Relaxed structures: ScTiNi

In ScTiNi, every Sc atom was replaced by Y, La or Hf. Each began in the structure of ScTiNi, and the atoms and the lattice relaxed within its symmetry.

ScTiNi (Pnma), relaxed in PBEsol (our DFT code):
{"group": "Pnma", "cell": {"a": 6.245, "b": 4.274, "c": 7.328}, "sites": [["Ni", "4c", 0.2287, 0.75, 0.594], ["Sc", "4c", 0.018, 0.25, 0.8209], ["Ti", "4c", 0.145, 0.25, 0.418]]}

ScTiNi (Pnma), relaxed in r2SCAN+rVV10 (our DFT code):
{"group": "Pnma", "cell": {"a": 6.252, "b": 4.321, "c": 7.361}, "sites": [["Ni", "4c", 0.2294, 0.75, 0.5942], ["Sc", "4c", 0.0192, 0.25, 0.8211], ["Ti", "4c", 0.1434, 0.25, 0.4173]]}

ScTiNi (Pnma), relaxed in OFR2 (VASP):
{"group": "Pnma", "cell": {"a": 6.27, "b": 4.293, "c": 7.351}, "sites": [["Ni", "4c", 0.2293, 0.75, 0.5961], ["Sc", "4c", 0.02, 0.25, 0.8216], ["Ti", "4c", 0.1436, 0.25, 0.4189]]}

ScTiNi (Pnma), relaxed in HSE06 (our DFT code):
{"group": "Pnma", "cell": {"a": 6.234, "b": 4.373, "c": 7.363}, "sites": [["Ni", "4c", 0.2308, 0.75, 0.5966], ["Sc", "4c", 0.023, 0.25, 0.8232], ["Ti", "4c", 0.1387, 0.25, 0.4169]]}

ScTiNi (Pnma), relaxed in HSE12s (our DFT code):
{"group": "Pnma", "cell": {"a": 6.239, "b": 4.376, "c": 7.342}, "sites": [["Ni", "4c", 0.2303, 0.75, 0.5978], ["Sc", "4c", 0.0249, 0.25, 0.8244], ["Ti", "4c", 0.1371, 0.25, 0.4168]]}

ScTiNi (Pnma), relaxed in LDA (SIESTA):
{"group": "Pnma", "cell": {"a": 6.156, "b": 4.222, "c": 7.226}, "sites": [["Ni", "4c", 0.2291, 0.75, 0.5912], ["Sc", "4c", 0.0163, 0.25, 0.8204], ["Ti", "4c", 0.1466, 0.25, 0.416]]}

YTiNi (Pnma), relaxed in PBEsol (our DFT code):
{"group": "Pnma", "cell": {"a": 6.832, "b": 4.364, "c": 7.412}, "sites": [["Ni", "4c", 0.2085, 0.75, 0.5964], ["Ti", "4c", 0.1349, 0.25, 0.4208], ["Y", "4c", 0.0299, 0.25, 0.8264]]}

YTiNi (Pnma), relaxed in r2SCAN+rVV10 (our DFT code):
{"group": "Pnma", "cell": {"a": 6.866, "b": 4.43, "c": 7.43}, "sites": [["Ni", "4c", 0.2089, 0.75, 0.5984], ["Ti", "4c", 0.1318, 0.25, 0.4195], ["Y", "4c", 0.0342, 0.25, 0.8274]]}

YTiNi (Pnma), relaxed in HSE12s (our DFT code):
{"group": "Pnma", "cell": {"a": 6.798, "b": 4.52, "c": 7.442}, "sites": [["Ni", "4c", 0.2099, 0.75, 0.6044], ["Ti", "4c", 0.1251, 0.25, 0.4186], ["Y", "4c", 0.0422, 0.25, 0.8313]]}

LaTiNi (Pnma), relaxed in PBEsol (our DFT code):
{"group": "Pnma", "cell": {"a": 7.392, "b": 4.43, "c": 7.214}, "sites": [["La", "4c", 0.0441, 0.25, 0.8432], ["Ni", "4c", 0.1895, 0.75, 0.601], ["Ti", "4c", 0.1292, 0.25, 0.4199]]}

LaTiNi (Pnma), relaxed in r2SCAN+rVV10 (our DFT code):
{"group": "Pnma", "cell": {"a": 7.454, "b": 4.538, "c": 7.178}, "sites": [["La", "4c", 0.0514, 0.25, 0.8451], ["Ni", "4c", 0.1898, 0.75, 0.6018], ["Ti", "4c", 0.1244, 0.25, 0.4183]]}

LaTiNi (Pnma), relaxed in HSE12s (our DFT code):
{"group": "Pnma", "cell": {"a": 7.426, "b": 4.601, "c": 7.283}, "sites": [["La", "4c", 0.0587, 0.25, 0.8462], ["Ni", "4c", 0.19, 0.75, 0.6045], ["Ti", "4c", 0.118, 0.25, 0.4198]]}

HfTiNi (Pnma), relaxed in r2SCAN+rVV10 (our DFT code):
{"group": "Pnma", "cell": {"a": 6.348, "b": 4.193, "c": 7.342}, "sites": [["Hf", "4c", 0.0187, 0.25, 0.8249], ["Ni", "4c", 0.2241, 0.75, 0.5949], ["Ti", "4c", 0.1515, 0.25, 0.4184]]}

HfTiNi (Pnma), relaxed in OFR2 (VASP):
{"group": "Pnma", "cell": {"a": 6.324, "b": 4.168, "c": 7.349}, "sites": [["Hf", "4c", 0.0184, 0.25, 0.8253], ["Ni", "4c", 0.2257, 0.75, 0.5969], ["Ti", "4c", 0.1512, 0.25, 0.4199]]}

HfTiNi (Pnma), relaxed in HSE06 (our DFT code):
{"group": "Pnma", "cell": {"a": 6.528, "b": 4.266, "c": 7.126}, "sites": [["Hf", "4c", 0.03, 0.25, 0.8323], ["Ni", "4c", 0.2163, 0.75, 0.5969], ["Ti", "4c", 0.1444, 0.25, 0.4145]]}

HfTiNi (Pnma), relaxed in HSE12s (our DFT code):
{"group": "Pnma", "cell": {"a": 6.53, "b": 4.282, "c": 7.086}, "sites": [["Hf", "4c", 0.0315, 0.25, 0.8341], ["Ni", "4c", 0.215, 0.75, 0.598], ["Ti", "4c", 0.143, 0.25, 0.4142]]}

HfTiNi (Pnma), relaxed in LDA (SIESTA):
{"group": "Pnma", "cell": {"a": 6.235, "b": 4.082, "c": 7.3}, "sites": [["Hf", "4c", 0.0147, 0.25, 0.8235], ["Ni", "4c", 0.2251, 0.75, 0.5963], ["Ti", "4c", 0.1531, 0.25, 0.4195]]}

YTiNi (Pnma), held on the lattice of ScTiNi, relaxed in r2SCAN (our DFT code):
{"group": "Pnma", "cell": {"a": 6.275, "b": 4.334, "c": 7.379}, "sites": [["Ni", "4c", 0.2188, 0.75, 0.5926], ["Ti", "4c", 0.1398, 0.25, 0.4152], ["Y", "4c", 0.0158, 0.25, 0.8219]]}

YTiNi (Pnma), held on the lattice of ScTiNi, relaxed in PBEsol (our DFT code):
{"group": "Pnma", "cell": {"a": 6.245, "b": 4.274, "c": 7.328}, "sites": [["Ni", "4c", 0.2179, 0.75, 0.5924], ["Ti", "4c", 0.1437, 0.25, 0.4166], ["Y", "4c", 0.0138, 0.25, 0.821]]}

YTiNi (Pnma), held on the lattice of ScTiNi, relaxed in r2SCAN+rVV10 (our DFT code):
{"group": "Pnma", "cell": {"a": 6.253, "b": 4.321, "c": 7.361}, "sites": [["Ni", "4c", 0.219, 0.75, 0.5922], ["Ti", "4c", 0.1405, 0.25, 0.4149], ["Y", "4c", 0.0152, 0.25, 0.8216]]}

YTiNi (Pnma), held on the lattice of ScTiNi, relaxed in HSE12s (our DFT code):
{"group": "Pnma", "cell": {"a": 6.238, "b": 4.378, "c": 7.338}, "sites": [["Ni", "4c", 0.2221, 0.75, 0.5987], ["Ti", "4c", 0.1316, 0.25, 0.4151], ["Y", "4c", 0.025, 0.25, 0.827]]}
